Relaxed structures: Pm-3m TbZn(111) on P63/mmc MoSe2(0001)

3 cells of TbZn(111) on 7 of MoSe2(0001), with [11-2] along [5-4-10]; the film is strained by +0.8% and +0.8% in the plane and −0.4% along its normal. The learned potential PET-MAD placed the film on the substrate, for up to three pairs of terminations. DFT then relaxed up to 6 Å on each side of the interface, with the rest of the substrate held and the rest of the film rigid, and the same atoms of each slab alone.

The interface (28 Mo, 56 Se, 18 Tb and 18 Zn atoms), relaxed in r2SCAN+rVV10:
120
Lattice="-1.655 8.5995 0 -6.6199 -5.733 0 0 0 50.4" pbc="T T F"
Se -6.615 -1.911 7.134
Se -3.305 -1.911 7.134
Se -4.96 0.955 7.134
Se -1.65 0.955 7.134
Se -6.615 3.822 7.134
Se -3.305 3.822 7.134
Se -1.65 6.688 7.134
Mo -6.617 -3.823 8.789
Mo -4.962 -0.956 8.789
Mo -1.652 -0.956 8.789
Mo -6.617 1.91 8.789
Mo -3.307 1.91 8.789
Mo -4.962 4.777 8.789
Mo -1.652 4.777 8.789
Se -6.617 -1.912 10.438
Se -3.307 -1.912 10.438
Se -4.962 0.954 10.438
Se -1.653 0.954 10.438
Se -6.617 3.821 10.438
Se -3.308 3.821 10.438
Se -1.653 6.687 10.438
Se -6.62 -3.822 13.722
Se -4.965 -0.955 13.722
Se -1.655 -0.956 13.722
Se -6.62 1.911 13.722
Se -3.31 1.911 13.722
Se -4.965 4.777 13.722
Se -1.655 4.777 13.722
Mo -6.62 -1.911 15.382
Mo -3.31 -1.911 15.382
Mo -4.965 0.956 15.382
Mo -1.655 0.955 15.382
Mo -6.62 3.822 15.382
Mo -3.31 3.822 15.382
Mo -1.655 6.689 15.382
Se -6.62 -3.822 17.041
Se -4.965 -0.955 17.041
Se -1.655 -0.956 17.041
Se -6.62 1.911 17.041
Se -3.31 1.911 17.041
Se -4.965 4.777 17.041
Se -1.655 4.777 17.041
Se -6.62 -1.911 20.285
Se -3.31 -1.911 20.285
Se -4.965 0.956 20.285
Se -1.655 0.955 20.285
Se -6.62 3.822 20.285
Se -3.31 3.822 20.285
Se -1.655 6.689 20.285
Mo -6.62 -3.822 21.945
Mo -4.965 -0.955 21.945
Mo -1.655 -0.956 21.945
Mo -6.62 1.911 21.945
Mo -3.31 1.911 21.945
Mo -4.965 4.777 21.945
Mo -1.655 4.777 21.945
Se -6.62 -1.911 23.604
Se -3.31 -1.911 23.604
Se -4.965 0.956 23.604
Se -1.655 0.955 23.604
Se -6.62 3.822 23.604
Se -3.31 3.822 23.604
Se -1.655 6.689 23.604
Se -1.655 -0.958 26.742
Se -6.632 -3.853 26.792
Se -4.934 -0.947 26.793
Se -6.61 1.903 26.802
Se -3.305 1.921 26.811
Se -4.979 4.772 26.806
Se -1.674 4.801 26.789
Mo -6.622 -1.91 28.4
Mo -3.248 -1.906 28.447
Mo -1.69 6.738 28.446
Mo -1.679 0.887 28.451
Mo -4.948 0.972 28.465
Mo -6.622 3.792 28.461
Mo -3.33 3.837 28.459
Se -6.686 -3.795 30.07
Se -4.955 -1.027 30.073
Se -1.598 4.821 30.067
Se -1.658 -0.961 30.228
Se -6.624 1.872 30.188
Se -3.274 1.932 30.184
Se -5.002 4.792 30.176
Tb -4.616 0.583 32.342
Tb -7.14 3.704 32.353
Tb -3.173 4.39 32.358
Zn -3.891 -2.715 33.596
Zn -7.297 0.9 33.598
Zn -2.107 1.888 33.576
Tb -1.662 -0.938 34.349
Tb -6.621 -1.887 34.411
Tb -4.94 2.858 34.766
Zn -6.157 -4.758 35.41
Zn -4.386 -0.103 35.411
Zn -2.696 4.891 35.407
Tb -3.858 -2.865 36.548
Tb -2.18 1.926 36.534
Tb -7.162 0.974 36.555
Zn -1.653 -0.941 37.414
Zn -6.609 -1.884 37.452
Zn -4.954 2.883 37.62
Tb -6.057 -4.763 38.515
Tb -4.402 0.015 38.515
Tb -2.747 4.792 38.515
Zn -3.848 -2.85 39.537
Zn -7.158 0.972 39.537
Zn -2.193 1.927 39.537
Tb -6.608 -1.899 40.521
Tb -1.643 -0.944 40.521
Tb -4.953 2.878 40.521
Zn -6.056 -4.766 41.697
Zn -4.401 0.011 41.697
Zn -2.746 4.789 41.697
Tb -3.847 -2.854 42.601
Tb -7.157 0.968 42.601
Tb -2.192 1.924 42.601
Zn -6.606 -1.895 43.265
Zn -1.641 -0.94 43.265
Zn -4.95 2.882 43.265

The strained slab of Pm-3m TbZn(111) alone (18 Tb and 18 Zn atoms), relaxed in r2SCAN+rVV10:
36
Lattice="-1.655 8.5995 0 -6.6199 -5.733 0 0 0 24" pbc="T T F"
Tb -6.094 -4.765 6.665
Tb -4.446 0.025 6.664
Tb -2.794 4.787 6.664
Zn -3.929 -2.837 7.536
Zn -7.239 0.983 7.538
Zn -2.273 1.939 7.54
Tb -6.626 -1.903 8.613
Tb -1.664 -0.951 8.613
Tb -4.973 2.875 8.622
Zn -6.072 -4.772 9.606
Zn -4.415 0.003 9.606
Zn -2.758 4.784 9.606
Tb -3.861 -2.863 10.615
Tb -7.171 0.96 10.615
Tb -2.206 1.915 10.614
Zn -6.624 -1.906 11.605
Zn -1.659 -0.951 11.605
Zn -4.969 2.871 11.61
Tb -6.073 -4.774 12.63
Tb -4.418 0.004 12.63
Tb -2.763 4.782 12.63
Zn -3.864 -2.861 13.652
Zn -7.174 0.961 13.652
Zn -2.209 1.917 13.652
Tb -6.624 -1.91 14.635
Tb -1.659 -0.954 14.635
Tb -4.969 2.868 14.635
Zn -6.072 -4.777 15.811
Zn -4.417 0.001 15.811
Zn -2.762 4.778 15.811
Tb -3.863 -2.864 16.716
Tb -7.173 0.958 16.716
Tb -2.208 1.913 16.716
Zn -6.621 -1.906 17.379
Zn -1.657 -0.95 17.379
Zn -4.966 2.872 17.379

The interface (28 Mo, 56 Se, 18 Tb and 18 Zn atoms), relaxed in r2SCAN+rVV10:
120
Lattice="-1.655 8.5995 0 -6.6199 -5.733 0 0 0 50.4" pbc="T T F"
Se -6.615 -1.911 7.32
Se -3.305 -1.911 7.32
Se -4.96 0.955 7.32
Se -1.65 0.955 7.32
Se -6.615 3.822 7.32
Se -3.305 3.822 7.32
Se -1.65 6.688 7.32
Mo -6.617 -3.823 8.975
Mo -4.962 -0.956 8.975
Mo -1.652 -0.956 8.975
Mo -6.617 1.91 8.975
Mo -3.307 1.91 8.975
Mo -4.962 4.777 8.975
Mo -1.652 4.777 8.975
Se -6.617 -1.912 10.624
Se -3.307 -1.912 10.624
Se -4.962 0.954 10.624
Se -1.653 0.954 10.624
Se -6.617 3.821 10.624
Se -3.308 3.821 10.624
Se -1.653 6.687 10.624
Se -6.62 -3.822 13.909
Se -4.965 -0.955 13.909
Se -1.655 -0.956 13.909
Se -6.62 1.911 13.909
Se -3.31 1.911 13.909
Se -4.965 4.777 13.909
Se -1.655 4.777 13.909
Mo -6.62 -1.911 15.568
Mo -3.31 -1.911 15.568
Mo -4.965 0.956 15.568
Mo -1.655 0.955 15.568
Mo -6.62 3.822 15.568
Mo -3.31 3.822 15.568
Mo -1.655 6.689 15.568
Se -6.62 -3.822 17.227
Se -4.965 -0.955 17.227
Se -1.655 -0.956 17.227
Se -6.62 1.911 17.227
Se -3.31 1.911 17.227
Se -4.965 4.777 17.227
Se -1.655 4.777 17.227
Se -6.62 -1.911 20.472
Se -3.31 -1.911 20.472
Se -4.965 0.956 20.472
Se -1.655 0.955 20.472
Se -6.62 3.822 20.472
Se -3.31 3.822 20.472
Se -1.655 6.689 20.472
Mo -6.62 -3.822 22.131
Mo -4.965 -0.955 22.131
Mo -1.655 -0.956 22.131
Mo -6.62 1.911 22.131
Mo -3.31 1.911 22.131
Mo -4.965 4.777 22.131
Mo -1.655 4.777 22.131
Se -6.62 -1.911 23.79
Se -3.31 -1.911 23.79
Se -4.965 0.956 23.79
Se -1.655 0.955 23.79
Se -6.62 3.822 23.79
Se -3.31 3.822 23.79
Se -1.655 6.689 23.79
Se -6.593 -3.848 26.941
Se -3.311 1.939 26.947
Se -4.956 -0.957 26.972
Se -1.692 -0.974 26.951
Se -6.632 1.92 26.966
Se -4.972 4.769 26.953
Se -1.671 4.759 26.964
Mo -6.611 -1.954 28.595
Mo -3.324 -1.967 28.633
Mo -4.952 0.992 28.601
Mo -1.651 0.957 28.581
Mo -6.581 3.829 28.638
Mo -3.352 3.844 28.637
Mo -1.692 6.683 28.594
Se -6.639 -3.849 30.285
Se -4.982 -0.944 30.286
Se -1.669 -0.933 30.273
Se -6.639 1.887 30.303
Se -3.279 1.899 30.286
Se -1.64 4.769 30.287
Se -4.968 4.767 30.489
Zn -6.429 -2.112 32.415
Zn -4.832 1.233 32.438
Zn -1.987 6.696 32.445
Tb -3.423 -1.53 32.634
Tb -6.91 3.536 32.669
Tb -2.904 3.728 32.67
Zn -6.644 0.025 33.926
Zn -1.673 0.943 33.986
Zn -4.973 4.809 34.472
Tb -6.219 -2.737 35.125
Tb -4.464 1.782 35.138
Tb -2.615 6.763 35.143
Zn -3.776 -1.086 35.962
Zn -7.123 3.068 35.983
Zn -2.411 3.828 36.006
Tb -1.664 0.981 37.147
Tb -6.641 0.009 37.174
Tb -4.983 4.8 37.27
Zn -6.091 -2.852 38.138
Zn -4.436 1.926 38.138
Zn -2.781 6.703 38.138
Tb -3.886 -0.943 39.149
Tb -7.196 2.879 39.149
Tb -2.231 3.835 39.149
Zn -6.64 0.016 40.176
Zn -1.675 0.971 40.176
Zn -4.985 4.793 40.176
Tb -6.088 -2.854 41.203
Tb -4.433 1.923 41.203
Tb -2.778 6.701 41.203
Zn -3.883 -0.944 42.263
Zn -7.193 2.879 42.263
Zn -2.228 3.834 42.263
Tb -6.644 0.013 43.119
Tb -1.679 0.969 43.119
Tb -4.989 4.791 43.119

The strained slab of Pm-3m TbZn(111) alone (18 Tb and 18 Zn atoms), relaxed in r2SCAN+rVV10:
36
Lattice="-1.655 8.5995 0 -6.6199 -5.733 0 0 0 24" pbc="T T F"
Zn -6.174 -2.544 6.607
Zn -4.672 1.706 6.611
Zn -2.48 6.614 6.614
Tb -3.643 -1.048 7.309
Tb -7.223 3.14 7.317
Tb -2.433 3.671 7.315
Zn -6.65 0.016 7.793
Zn -1.687 0.96 8.329
Zn -4.99 4.795 8.397
Tb -6.127 -2.714 9.366
Tb -4.535 1.814 9.37
Tb -2.634 6.661 9.38
Zn -3.784 -0.991 10.345
Zn -7.194 2.974 10.346
Zn -2.305 3.775 10.345
Tb -6.635 0.006 11.426
Tb -1.681 0.963 11.395
Tb -4.989 4.792 11.415
Zn -6.092 -2.856 12.398
Zn -4.437 1.922 12.398
Zn -2.782 6.699 12.398
Tb -3.887 -0.947 13.409
Tb -7.197 2.875 13.409
Tb -2.232 3.83 13.409
Zn -6.641 0.011 14.436
Zn -1.676 0.967 14.436
Zn -4.986 4.789 14.436
Tb -6.089 -2.859 15.463
Tb -4.434 1.919 15.463
Tb -2.779 6.696 15.463
Zn -3.884 -0.948 16.523
Zn -7.194 2.874 16.523
Zn -2.229 3.83 16.523
Tb -6.645 0.009 17.379
Tb -1.68 0.964 17.379
Tb -4.99 4.786 17.379
